Relaxed surfaces of V32N3 (P2/m)

Miller indices refer to the conventional cell with roughly a = 8.6 Å, b = 3.0 Å, c = 17.3 Å, beta = 90.8°. A slab's termination, or an adsorbate's site, needn't be the most stable one. Unless it was free, the lattice is the bulk crystal's, which may come from another functional.

A (001) slab (3 N and 32 V atoms), relaxed in r2SCAN with the first 18 atoms held:
35
Lattice="2.963 0 0 0 8.6262 0 0 0 29.9809" pbc="T T F"
V 1.481 5.71 5.967
V 1.481 1.015 6.398
V 0 7.602 6.407
V 0 3.139 6.586
N 1.481 4.339 7.253
V 0 5.297 8.321
V 1.481 7.502 8.41
V 0 0.97 8.495
V 1.481 2.999 8.713
V 0 7.27 10.353
V 1.481 5.303 10.615
V 1.481 0.968 10.738
V 0 3.22 10.718
N 0 0 11.717
V 0 5.407 12.716
V 1.481 7.658 12.697
V 1.481 3.323 12.819
V 0 1.356 13.081
V 1.481 5.678 14.711
V 0 7.63 14.963
V 1.481 1.067 15.067
V 0 3.339 15.071
N 1.481 4.311 16.052
V 0 5.276 17.057
V 1.481 7.505 17.126
V 0 0.929 17.176
V 1.481 2.955 17.396
V 0 7.376 19.225
V 1.481 0.893 19.32
V 1.481 5.269 19.285
V 0 3.091 19.391
V 0 5.307 21.232
V 1.481 7.4 21.226
V 0 0.857 21.277
V 1.481 3.071 21.27

A (001) slab with H added as an adsorbate (1 H, 9 N and 96 V atoms), relaxed in r2SCAN with the first 51 atoms held:
106
Lattice="8.889 0 0 -2.963 8.6262 0 0 0 29.9809" pbc="T T F"
V 0 0.854 6.197
V 2.963 0.854 6.197
V 5.926 0.854 6.197
V 1.481 3.071 6.204
V 4.444 3.071 6.204
V 7.407 3.071 6.204
V 0 5.305 6.243
V 2.963 5.305 6.243
V 5.926 5.305 6.243
V -1.481 7.398 6.249
V 1.481 7.398 6.249
V 4.444 7.398 6.249
V 0 3.091 8.083
V 2.963 3.091 8.083
V 5.926 3.091 8.083
V 1.481 0.893 8.156
V 4.444 0.893 8.156
V 7.407 0.893 8.156
V -1.481 5.27 8.192
V 1.481 5.27 8.192
V 4.444 5.27 8.192
V 0 7.377 8.251
V 2.963 7.377 8.251
V 5.926 7.377 8.251
V 1.481 2.953 10.076
V 4.444 2.953 10.076
V 7.407 2.953 10.076
V 0 0.928 10.304
V 2.963 0.928 10.304
V 5.926 0.928 10.304
V 0 5.286 10.421
V 2.963 5.286 10.421
V 5.926 5.286 10.421
V -1.481 7.515 10.351
V 1.481 7.515 10.351
V 4.444 7.515 10.351
N -1.481 4.313 11.42
N 1.481 4.313 11.42
N 4.444 4.313 11.42
V 1.481 1.072 12.422
V 4.444 1.072 12.422
V 7.407 1.072 12.422
V 0 3.337 12.399
V 2.963 3.337 12.399
V 5.926 3.337 12.399
V 0 7.633 12.518
V 2.963 7.633 12.518
V 5.926 7.633 12.518
V -1.481 5.677 12.763
V 1.481 5.677 12.763
V 4.444 5.677 12.763
V 0 1.362 14.399
V 2.963 1.363 14.398
V 5.926 1.362 14.398
V 1.482 3.331 14.664
V 4.445 3.332 14.663
V 7.408 3.331 14.664
V 0 5.402 14.765
V 2.963 5.403 14.765
V 5.927 5.403 14.765
V -1.481 7.649 14.783
V 1.482 7.649 14.784
V 4.445 7.649 14.782
N 0.001 0.003 15.751
N 2.963 0.004 15.751
N 5.927 0.003 15.751
V 1.483 0.975 16.734
V 4.445 0.975 16.734
V 7.408 0.972 16.736
V 0.001 3.222 16.783
V 2.963 3.223 16.78
V 5.93 3.222 16.781
V -1.479 5.291 16.891
V 1.481 5.293 16.89
V 4.446 5.289 16.888
V 0.001 7.274 17.116
V 2.963 7.273 17.115
V 5.928 7.273 17.116
V 1.484 2.993 18.778
V 4.446 2.987 18.771
V 7.408 2.99 18.781
V 0.001 0.961 18.986
V 2.963 0.972 18.984
V 5.929 0.961 18.987
V -1.474 7.501 19.072
V 1.475 7.502 19.071
V 4.445 7.486 19.061
V -0.001 5.292 19.174
V 2.964 5.292 19.171
V 5.926 5.288 19.172
N -1.482 4.328 20.246
N 1.483 4.332 20.241
N 4.445 4.323 20.227
V 0.004 3.121 20.89
V 2.966 3.142 20.905
V 5.926 3.13 20.902
V 1.476 1.007 21.087
V 4.45 1.008 21.089
V 7.406 0.995 21.089
V 0 7.616 21.088
V 2.972 7.565 21.054
V 5.917 7.563 21.055
V -1.488 5.697 21.537
V 1.49 5.698 21.537
V 4.447 5.682 21.528
H 0.001 6.35 22.486

A (001) slab with H added as an adsorbate (1 H, 9 N and 96 V atoms), relaxed in r2SCAN with the first 51 atoms held:
106
Lattice="8.889 0 0 -2.963 8.6262 0 0 0 29.9809" pbc="T T F"
V 0 0.854 6.197
V 2.963 0.854 6.197
V 5.926 0.854 6.197
V 1.481 3.071 6.204
V 4.444 3.071 6.204
V 7.407 3.071 6.204
V 0 5.305 6.243
V 2.963 5.305 6.243
V 5.926 5.305 6.243
V -1.481 7.398 6.249
V 1.481 7.398 6.249
V 4.444 7.398 6.249
V 0 3.091 8.083
V 2.963 3.091 8.083
V 5.926 3.091 8.083
V 1.481 0.893 8.156
V 4.444 0.893 8.156
V 7.407 0.893 8.156
V -1.481 5.27 8.192
V 1.481 5.27 8.192
V 4.444 5.27 8.192
V 0 7.377 8.251
V 2.963 7.377 8.251
V 5.926 7.377 8.251
V 1.481 2.953 10.076
V 4.444 2.953 10.076
V 7.407 2.953 10.076
V 0 0.928 10.304
V 2.963 0.928 10.304
V 5.926 0.928 10.304
V 0 5.286 10.421
V 2.963 5.286 10.421
V 5.926 5.286 10.421
V -1.481 7.515 10.351
V 1.481 7.515 10.351
V 4.444 7.515 10.351
N -1.481 4.313 11.42
N 1.481 4.313 11.42
N 4.444 4.313 11.42
V 1.481 1.072 12.422
V 4.444 1.072 12.422
V 7.407 1.072 12.422
V 0 3.337 12.399
V 2.963 3.337 12.399
V 5.926 3.337 12.399
V 0 7.633 12.518
V 2.963 7.633 12.518
V 5.926 7.633 12.518
V -1.481 5.677 12.763
V 1.481 5.677 12.763
V 4.444 5.677 12.763
V 0 1.362 14.4
V 2.962 1.362 14.398
V 5.927 1.362 14.397
V 1.482 3.33 14.663
V 4.445 3.329 14.663
V 7.408 3.331 14.663
V 0.001 5.402 14.764
V 2.963 5.402 14.764
V 5.927 5.401 14.763
V -1.482 7.65 14.782
V 1.482 7.65 14.78
V 4.447 7.649 14.782
N 2.963 0.003 15.75
N 5.927 0.003 15.749
N 0.001 0.001 15.753
V 1.481 0.973 16.738
V 4.445 0.974 16.731
V 7.41 0.972 16.737
V 0.002 3.221 16.786
V 2.962 3.22 16.783
V 5.929 3.22 16.782
V -1.48 5.289 16.884
V 1.483 5.287 16.887
V 4.445 5.288 16.882
V 0.001 7.272 17.113
V 2.965 7.272 17.112
V 5.927 7.269 17.118
V 1.482 2.989 18.788
V 4.445 2.989 18.772
V 7.412 2.982 18.783
V 0.002 0.961 18.993
V 2.966 0.968 18.979
V 5.925 0.967 18.98
V -1.483 7.495 19.064
V 1.483 7.503 19.052
V 4.448 7.492 19.064
V -0.001 5.299 19.165
V 2.966 5.293 19.167
V 5.925 5.281 19.167
N -1.48 4.332 20.227
N 1.482 4.346 20.236
N 4.444 4.324 20.231
V 2.958 3.138 20.906
V 5.934 3.132 20.907
V 0.004 3.162 20.903
V 0.011 7.607 21.042
V 2.953 7.606 21.042
V 1.475 1.001 21.113
V 4.442 1.028 21.085
V 7.414 0.997 21.115
V 5.926 7.557 21.074
V -1.484 5.691 21.522
V 1.483 5.719 21.522
V 4.451 5.691 21.519
H 0.002 0.484 22.151

A (001) slab with H added as an adsorbate (1 H, 9 N and 96 V atoms), relaxed in r2SCAN with the first 54 atoms held:
106
Lattice="8.889 0 0 -2.963 8.6262 0 0 0 29.9809" pbc="T T F"
V -1.481 5.71 5.967
V 1.481 5.71 5.967
V 4.444 5.71 5.967
V 1.481 1.015 6.398
V 4.444 1.015 6.398
V 7.407 1.015 6.398
V 0 7.602 6.407
V 2.963 7.602 6.407
V 5.926 7.602 6.407
V 0 3.139 6.586
V 2.963 3.139 6.586
V 5.926 3.139 6.586
N -1.481 4.339 7.253
N 1.481 4.339 7.253
N 4.444 4.339 7.253
V 0 5.297 8.321
V 2.963 5.297 8.321
V 5.926 5.297 8.321
V -1.481 7.502 8.41
V 1.481 7.502 8.41
V 4.444 7.502 8.41
V 0 0.97 8.495
V 2.963 0.97 8.495
V 5.926 0.97 8.495
V 1.481 2.999 8.713
V 4.444 2.999 8.713
V 7.407 2.999 8.713
V 0 7.27 10.353
V 2.963 7.27 10.353
V 5.926 7.27 10.353
V -1.481 5.303 10.615
V 1.481 5.303 10.615
V 4.444 5.303 10.615
V 1.481 0.968 10.738
V 4.444 0.968 10.738
V 7.407 0.968 10.738
V 0 3.22 10.718
V 2.963 3.22 10.718
V 5.926 3.22 10.718
N 0 0 11.717
N 2.963 0 11.717
N 5.926 0 11.717
V 0 5.407 12.716
V 2.963 5.407 12.716
V 5.926 5.407 12.716
V -1.481 7.658 12.697
V 1.481 7.658 12.697
V 4.444 7.658 12.697
V 1.481 3.323 12.819
V 4.444 3.323 12.819
V 7.407 3.323 12.819
V 0 1.356 13.081
V 2.963 1.356 13.081
V 5.926 1.356 13.081
V -1.481 5.679 14.716
V 1.481 5.678 14.716
V 4.443 5.678 14.716
V 0 7.628 14.965
V 2.962 7.628 14.965
V 5.926 7.626 14.963
V 1.481 1.065 15.064
V 4.445 1.065 15.067
V 7.408 1.066 15.064
V 0 3.338 15.071
V 2.965 3.339 15.071
V 5.926 3.341 15.073
N -1.481 4.311 16.055
N 1.482 4.307 16.055
N 4.444 4.309 16.058
V 0.003 5.268 17.066
V 2.961 5.272 17.062
V 5.926 5.275 17.063
V -1.473 7.503 17.131
V 1.481 7.5 17.136
V 4.439 7.502 17.134
V -0.001 0.927 17.169
V 2.971 0.923 17.183
V 5.92 0.926 17.181
V 1.488 2.948 17.394
V 4.446 2.954 17.404
V 7.401 2.953 17.396
V 0.005 7.366 19.241
V 2.958 7.378 19.24
V 5.927 7.384 19.21
V 1.478 0.881 19.299
V 4.445 0.895 19.338
V 7.412 0.893 19.299
V 1.483 5.247 19.296
V -1.48 5.263 19.292
V 4.446 5.275 19.298
V 0.003 3.069 19.382
V 2.962 3.074 19.409
V 5.926 3.089 19.41
V -0.014 5.256 21.23
V 2.957 5.282 21.237
V 5.949 5.352 21.242
V -1.5 7.411 21.226
V 1.485 7.383 21.239
V 4.458 7.435 21.225
V 2.995 0.849 21.337
V -0.004 0.867 21.274
V 5.898 0.866 21.34
V 1.47 3.002 21.279
V 7.424 3.02 21.275
V 4.443 3.15 21.275
H 4.45 0.268 22.396

A (001) slab with OH added as an adsorbate (1 H, 9 N, 1 O and 96 V atoms), relaxed in r2SCAN with the first 51 atoms held:
107
Lattice="8.889 0 0 -2.963 8.6262 0 0 0 29.9809" pbc="T T F"
V 0 0.854 6.197
V 2.963 0.854 6.197
V 5.926 0.854 6.197
V 1.481 3.071 6.204
V 4.444 3.071 6.204
V 7.407 3.071 6.204
V 0 5.305 6.243
V 2.963 5.305 6.243
V 5.926 5.305 6.243
V -1.481 7.398 6.249
V 1.481 7.398 6.249
V 4.444 7.398 6.249
V 0 3.091 8.083
V 2.963 3.091 8.083
V 5.926 3.091 8.083
V 1.481 0.893 8.156
V 4.444 0.893 8.156
V 7.407 0.893 8.156
V -1.481 5.27 8.192
V 1.481 5.27 8.192
V 4.444 5.27 8.192
V 0 7.377 8.251
V 2.963 7.377 8.251
V 5.926 7.377 8.251
V 1.481 2.953 10.076
V 4.444 2.953 10.076
V 7.407 2.953 10.076
V 0 0.928 10.304
V 2.963 0.928 10.304
V 5.926 0.928 10.304
V 0 5.286 10.421
V 2.963 5.286 10.421
V 5.926 5.286 10.421
V -1.481 7.515 10.351
V 1.481 7.515 10.351
V 4.444 7.515 10.351
N -1.481 4.313 11.42
N 1.481 4.313 11.42
N 4.444 4.313 11.42
V 1.481 1.072 12.422
V 4.444 1.072 12.422
V 7.407 1.072 12.422
V 0 3.337 12.399
V 2.963 3.337 12.399
V 5.926 3.337 12.399
V 0 7.633 12.518
V 2.963 7.633 12.518
V 5.926 7.633 12.518
V -1.481 5.677 12.763
V 1.481 5.677 12.763
V 4.444 5.677 12.763
V -0.004 1.359 14.399
V 2.959 1.361 14.4
V 5.923 1.359 14.399
V 1.477 3.33 14.664
V 4.442 3.329 14.663
V 7.404 3.33 14.664
V -0.003 5.402 14.769
V 2.958 5.401 14.766
V 5.924 5.4 14.766
V -1.485 7.648 14.783
V 1.476 7.648 14.784
V 4.44 7.644 14.784
N 2.958 0.002 15.753
N 2.958 8.625 15.752
N 5.921 8.625 15.752
V 1.474 0.975 16.732
V 4.439 0.975 16.734
V 7.401 0.969 16.731
V -0.007 3.221 16.785
V 2.952 3.221 16.782
V 5.923 3.219 16.783
V -1.483 5.289 16.896
V 1.469 5.291 16.896
V 4.436 5.289 16.886
V -0.007 7.279 17.126
V 2.949 7.269 17.118
V 5.926 7.268 17.117
V 1.472 2.992 18.789
V 4.433 2.979 18.768
V 7.399 2.988 18.789
V -0.013 0.956 18.971
V 2.952 0.976 18.986
V 5.922 0.964 18.982
V -1.479 7.506 19.083
V 1.46 7.511 19.084
V 4.433 7.478 19.061
V -0.014 5.297 19.189
V 2.955 5.283 19.168
V 5.912 5.28 19.167
N 4.432 4.314 20.214
N 1.468 4.333 20.259
N 7.398 4.329 20.263
V -0.012 3.082 20.876
V 2.955 3.135 20.918
V 5.915 3.14 20.915
V 2.942 7.569 21.041
V 5.917 7.561 21.04
V 1.459 1.02 21.088
V 4.438 1.031 21.099
V 7.398 0.986 21.07
V -0.009 7.679 21.129
V 4.435 5.655 21.523
V -1.559 5.703 21.554
V 1.533 5.7 21.553
O -0.014 6.221 22.72
H -0.013 6.594 23.609

A (001) slab with OH added as an adsorbate (1 H, 9 N, 1 O and 96 V atoms), relaxed in r2SCAN with the first 54 atoms held:
107
Lattice="8.889 0 0 -2.963 8.6262 0 0 0 29.9809" pbc="T T F"
V -1.481 5.71 5.967
V 1.481 5.71 5.967
V 4.444 5.71 5.967
V 1.481 1.015 6.398
V 4.444 1.015 6.398
V 7.407 1.015 6.398
V 0 7.602 6.407
V 2.963 7.602 6.407
V 5.926 7.602 6.407
V 0 3.139 6.586
V 2.963 3.139 6.586
V 5.926 3.139 6.586
N -1.481 4.339 7.253
N 1.481 4.339 7.253
N 4.444 4.339 7.253
V 0 5.297 8.321
V 2.963 5.297 8.321
V 5.926 5.297 8.321
V -1.481 7.502 8.41
V 1.481 7.502 8.41
V 4.444 7.502 8.41
V 0 0.97 8.495
V 2.963 0.97 8.495
V 5.926 0.97 8.495
V 1.481 2.999 8.713
V 4.444 2.999 8.713
V 7.407 2.999 8.713
V 0 7.27 10.353
V 2.963 7.27 10.353
V 5.926 7.27 10.353
V -1.481 5.303 10.615
V 1.481 5.303 10.615
V 4.444 5.303 10.615
V 1.481 0.968 10.738
V 4.444 0.968 10.738
V 7.407 0.968 10.738
V 0 3.22 10.718
V 2.963 3.22 10.718
V 5.926 3.22 10.718
N 0 0 11.717
N 2.963 0 11.717
N 5.926 0 11.717
V 0 5.407 12.716
V 2.963 5.407 12.716
V 5.926 5.407 12.716
V -1.481 7.658 12.697
V 1.481 7.658 12.697
V 4.444 7.658 12.697
V 1.481 3.323 12.819
V 4.444 3.323 12.819
V 7.407 3.323 12.819
V 0 1.356 13.081
V 2.963 1.356 13.081
V 5.926 1.356 13.081
V -1.482 5.679 14.713
V 1.481 5.679 14.714
V 4.445 5.679 14.712
V 0 7.629 14.964
V 2.963 7.626 14.962
V 5.926 7.629 14.964
V 1.482 1.065 15.067
V 4.445 1.066 15.065
V 7.409 1.065 15.065
V 0.004 3.34 15.069
V 2.962 3.344 15.07
V 5.926 3.336 15.068
N -1.48 4.307 16.049
N 1.482 4.31 16.056
N 4.445 4.311 16.05
V 0 5.273 17.056
V 2.964 5.279 17.061
V 5.928 5.268 17.052
V -1.479 7.504 17.134
V 1.473 7.505 17.131
V 4.454 7.502 17.131
V 0.005 0.926 17.184
V 2.96 0.93 17.181
V 5.928 0.922 17.17
V 1.485 2.956 17.405
V 4.438 2.953 17.391
V 7.415 2.951 17.393
V 0.003 7.382 19.238
V 2.963 7.376 19.214
V 5.929 7.368 19.233
V 1.484 0.913 19.346
V 4.449 0.892 19.303
V 7.404 0.879 19.303
V -1.478 5.256 19.29
V 1.484 5.285 19.284
V 4.444 5.265 19.282
V 0.005 3.096 19.393
V 2.961 3.111 19.395
V 5.928 3.07 19.36
V 4.463 3.073 21.228
V 7.391 3.051 21.231
V 2.96 5.342 21.244
V 5.913 5.263 21.243
V -1.491 7.317 21.17
V 1.485 7.436 21.239
V 4.453 7.408 21.237
V 5.929 0.813 21.26
V 1.482 3.197 21.339
V 0.019 5.298 21.259
V 0.003 0.901 21.355
V 2.965 0.917 21.355
O 1.48 1.504 22.602
H 1.48 1.464 23.566

A (001) slab with Cl added as an adsorbate (1 Cl, 9 N and 96 V atoms), relaxed in r2SCAN with the first 51 atoms held:
106
Lattice="8.889 0 0 -2.963 8.6262 0 0 0 29.9809" pbc="T T F"
V 0 0.854 6.197
V 2.963 0.854 6.197
V 5.926 0.854 6.197
V 1.481 3.071 6.204
V 4.444 3.071 6.204
V 7.407 3.071 6.204
V 0 5.305 6.243
V 2.963 5.305 6.243
V 5.926 5.305 6.243
V -1.481 7.398 6.249
V 1.481 7.398 6.249
V 4.444 7.398 6.249
V 0 3.091 8.083
V 2.963 3.091 8.083
V 5.926 3.091 8.083
V 1.481 0.893 8.156
V 4.444 0.893 8.156
V 7.407 0.893 8.156
V -1.481 5.27 8.192
V 1.481 5.27 8.192
V 4.444 5.27 8.192
V 0 7.377 8.251
V 2.963 7.377 8.251
V 5.926 7.377 8.251
V 1.481 2.953 10.076
V 4.444 2.953 10.076
V 7.407 2.953 10.076
V 0 0.928 10.304
V 2.963 0.928 10.304
V 5.926 0.928 10.304
V 0 5.286 10.421
V 2.963 5.286 10.421
V 5.926 5.286 10.421
V -1.481 7.515 10.351
V 1.481 7.515 10.351
V 4.444 7.515 10.351
N -1.481 4.313 11.42
N 1.481 4.313 11.42
N 4.444 4.313 11.42
V 1.481 1.072 12.422
V 4.444 1.072 12.422
V 7.407 1.072 12.422
V 0 3.337 12.399
V 2.963 3.337 12.399
V 5.926 3.337 12.399
V 0 7.633 12.518
V 2.963 7.633 12.518
V 5.926 7.633 12.518
V -1.481 5.677 12.763
V 1.481 5.677 12.763
V 4.444 5.677 12.763
V 0 1.361 14.398
V 2.962 1.362 14.399
V 5.927 1.361 14.397
V 1.481 3.332 14.664
V 4.445 3.331 14.662
V 7.408 3.332 14.664
V 0 5.404 14.769
V 2.963 5.403 14.764
V 5.928 5.402 14.765
V -1.479 7.649 14.783
V 1.481 7.649 14.783
V 4.445 7.646 14.783
N 0.001 0.001 15.75
N 5.927 0.001 15.75
N 2.963 0.003 15.753
V 1.481 0.977 16.731
V 4.446 0.977 16.73
V 7.409 0.971 16.729
V 0.001 3.225 16.785
V 2.96 3.223 16.776
V 5.932 3.222 16.778
V -1.476 5.292 16.895
V 1.479 5.294 16.894
V 4.445 5.291 16.883
V 0.001 7.28 17.127
V 2.958 7.271 17.115
V 5.933 7.271 17.114
V 1.482 2.995 18.783
V 4.445 2.978 18.758
V 7.413 2.991 18.783
V -0.001 0.96 18.971
V 2.963 0.976 18.988
V 5.932 0.965 18.976
V -1.466 7.508 19.085
V 1.469 7.511 19.085
V 4.445 7.48 19.054
V -0.001 5.3 19.193
V 2.967 5.285 19.164
V 5.924 5.282 19.163
N 4.445 4.312 20.205
N -1.476 4.33 20.257
N 1.48 4.335 20.252
V 0.003 3.096 20.883
V 2.968 3.138 20.906
V 5.928 3.135 20.901
V 2.963 7.572 21.028
V 5.924 7.566 21.029
V 1.47 1.026 21.086
V 4.455 1.035 21.093
V 7.41 0.992 21.064
V 0.003 7.67 21.142
V 4.447 5.654 21.516
V -1.57 5.704 21.553
V 1.572 5.702 21.553
Cl 0.001 6.241 23.237

A (001) slab with Cl added as an adsorbate (1 Cl, 9 N and 96 V atoms), relaxed in r2SCAN with the first 54 atoms held:
106
Lattice="8.889 0 0 -2.963 8.6262 0 0 0 29.9809" pbc="T T F"
V -1.481 5.71 5.967
V 1.481 5.71 5.967
V 4.444 5.71 5.967
V 1.481 1.015 6.398
V 4.444 1.015 6.398
V 7.407 1.015 6.398
V 0 7.602 6.407
V 2.963 7.602 6.407
V 5.926 7.602 6.407
V 0 3.139 6.586
V 2.963 3.139 6.586
V 5.926 3.139 6.586
N -1.481 4.339 7.253
N 1.481 4.339 7.253
N 4.444 4.339 7.253
V 0 5.297 8.321
V 2.963 5.297 8.321
V 5.926 5.297 8.321
V -1.481 7.502 8.41
V 1.481 7.502 8.41
V 4.444 7.502 8.41
V 0 0.97 8.495
V 2.963 0.97 8.495
V 5.926 0.97 8.495
V 1.481 2.999 8.713
V 4.444 2.999 8.713
V 7.407 2.999 8.713
V 0 7.27 10.353
V 2.963 7.27 10.353
V 5.926 7.27 10.353
V -1.481 5.303 10.615
V 1.481 5.303 10.615
V 4.444 5.303 10.615
V 1.481 0.968 10.738
V 4.444 0.968 10.738
V 7.407 0.968 10.738
V 0 3.22 10.718
V 2.963 3.22 10.718
V 5.926 3.22 10.718
N 0 0 11.717
N 2.963 0 11.717
N 5.926 0 11.717
V 0 5.407 12.716
V 2.963 5.407 12.716
V 5.926 5.407 12.716
V -1.481 7.658 12.697
V 1.481 7.658 12.697
V 4.444 7.658 12.697
V 1.481 3.323 12.819
V 4.444 3.323 12.819
V 7.407 3.323 12.819
V 0 1.356 13.081
V 2.963 1.356 13.081
V 5.926 1.356 13.081
V -1.481 5.678 14.716
V 1.48 5.677 14.717
V 4.446 5.679 14.714
V 0.001 7.627 14.966
V 2.963 7.626 14.96
V 5.928 7.628 14.966
V 1.482 1.065 15.071
V 4.444 1.066 15.063
V 7.41 1.064 15.062
V 0.004 3.34 15.072
V 2.963 3.343 15.073
V 5.927 3.336 15.07
N -1.479 4.306 16.053
N 1.482 4.306 16.06
N 4.446 4.31 16.052
V 0.001 5.271 17.062
V 2.964 5.277 17.059
V 5.929 5.266 17.059
V -1.478 7.502 17.145
V 1.472 7.502 17.13
V 4.458 7.498 17.131
V 0.008 0.922 17.185
V 2.959 0.928 17.182
V 5.928 0.922 17.163
V 7.418 2.949 17.394
V 1.484 2.952 17.412
V 4.437 2.954 17.394
V 0 7.378 19.247
V 2.966 7.375 19.205
V 5.935 7.364 19.248
V 4.454 0.888 19.278
V 7.399 0.872 19.278
V -1.475 5.246 19.299
V 1.485 5.28 19.29
V 4.449 5.26 19.286
V 1.486 0.897 19.361
V 0.007 3.076 19.408
V 2.958 3.094 19.411
V 5.929 3.063 19.364
V 4.447 3.045 21.249
V 7.403 3.015 21.246
V 2.958 5.342 21.231
V 5.937 5.25 21.23
V -1.489 7.326 21.24
V 1.486 7.439 21.222
V 4.46 7.409 21.227
V 5.929 0.829 21.276
V -0.082 0.866 21.346
V 3.052 0.894 21.346
V 1.485 3.156 21.343
V 0.014 5.293 21.259
Cl 1.483 1.244 23.084

A (001) slab with Cl added as an adsorbate (1 Cl, 9 N and 96 V atoms), relaxed in r2SCAN with the first 51 atoms held:
106
Lattice="8.889 0 0 -2.963 8.6262 0 0 0 29.9809" pbc="T T F"
V 0 0.854 6.197
V 2.963 0.854 6.197
V 5.926 0.854 6.197
V 1.481 3.071 6.204
V 4.444 3.071 6.204
V 7.407 3.071 6.204
V 0 5.305 6.243
V 2.963 5.305 6.243
V 5.926 5.305 6.243
V -1.481 7.398 6.249
V 1.481 7.398 6.249
V 4.444 7.398 6.249
V 0 3.091 8.083
V 2.963 3.091 8.083
V 5.926 3.091 8.083
V 1.481 0.893 8.156
V 4.444 0.893 8.156
V 7.407 0.893 8.156
V -1.481 5.27 8.192
V 1.481 5.27 8.192
V 4.444 5.27 8.192
V 0 7.377 8.251
V 2.963 7.377 8.251
V 5.926 7.377 8.251
V 1.481 2.953 10.076
V 4.444 2.953 10.076
V 7.407 2.953 10.076
V 0 0.928 10.304
V 2.963 0.928 10.304
V 5.926 0.928 10.304
V 0 5.286 10.421
V 2.963 5.286 10.421
V 5.926 5.286 10.421
V -1.481 7.515 10.351
V 1.481 7.515 10.351
V 4.444 7.515 10.351
N -1.481 4.313 11.42
N 1.481 4.313 11.42
N 4.444 4.313 11.42
V 1.481 1.072 12.422
V 4.444 1.072 12.422
V 7.407 1.072 12.422
V 0 3.337 12.399
V 2.963 3.337 12.399
V 5.926 3.337 12.399
V 0 7.633 12.518
V 2.963 7.633 12.518
V 5.926 7.633 12.518
V -1.481 5.677 12.763
V 1.481 5.677 12.763
V 4.444 5.677 12.763
V 0.001 1.365 14.401
V 2.963 1.364 14.4
V 5.927 1.367 14.396
V 1.483 3.335 14.663
V 4.445 3.334 14.663
V 7.409 3.335 14.665
V 0.001 5.409 14.766
V 2.965 5.407 14.763
V 5.928 5.409 14.766
V -1.48 7.656 14.784
V 1.482 7.654 14.782
V 4.448 7.655 14.782
N 5.929 0.011 15.749
N 0.003 0.009 15.757
N 2.964 0.007 15.756
V 1.483 0.978 16.745
V 4.447 0.974 16.739
V 7.411 0.977 16.744
V 0.002 3.231 16.777
V 2.965 3.225 16.773
V 5.932 3.229 16.775
V -1.48 5.302 16.889
V 1.482 5.298 16.883
V 4.451 5.298 16.884
V -0.003 7.28 17.123
V 2.967 7.277 17.107
V 5.934 7.282 17.123
V 1.482 2.996 18.772
V 4.45 2.992 18.765
V 7.413 2.999 18.778
V 0.008 0.976 19.007
V 2.962 0.972 19.001
V 5.931 0.98 18.971
V 2.969 5.304 19.143
V -1.48 7.509 19.104
V 1.492 7.515 19.054
V 4.441 7.516 19.057
V 0.003 5.315 19.171
V 5.924 5.316 19.174
N -1.482 4.34 20.213
N 1.49 4.346 20.201
N 4.447 4.331 20.205
V 0.019 3.194 20.927
V 2.956 3.157 20.9
V 5.929 3.169 20.909
V 4.459 1.022 21.074
V 7.4 1.029 21.078
V 1.479 1.081 21.126
V 0.053 7.586 21.119
V 2.967 7.638 21.087
V 5.876 7.589 21.125
V 1.53 5.707 21.491
V 4.407 5.703 21.486
V -1.481 5.653 21.558
Cl -1.477 7.762 22.927
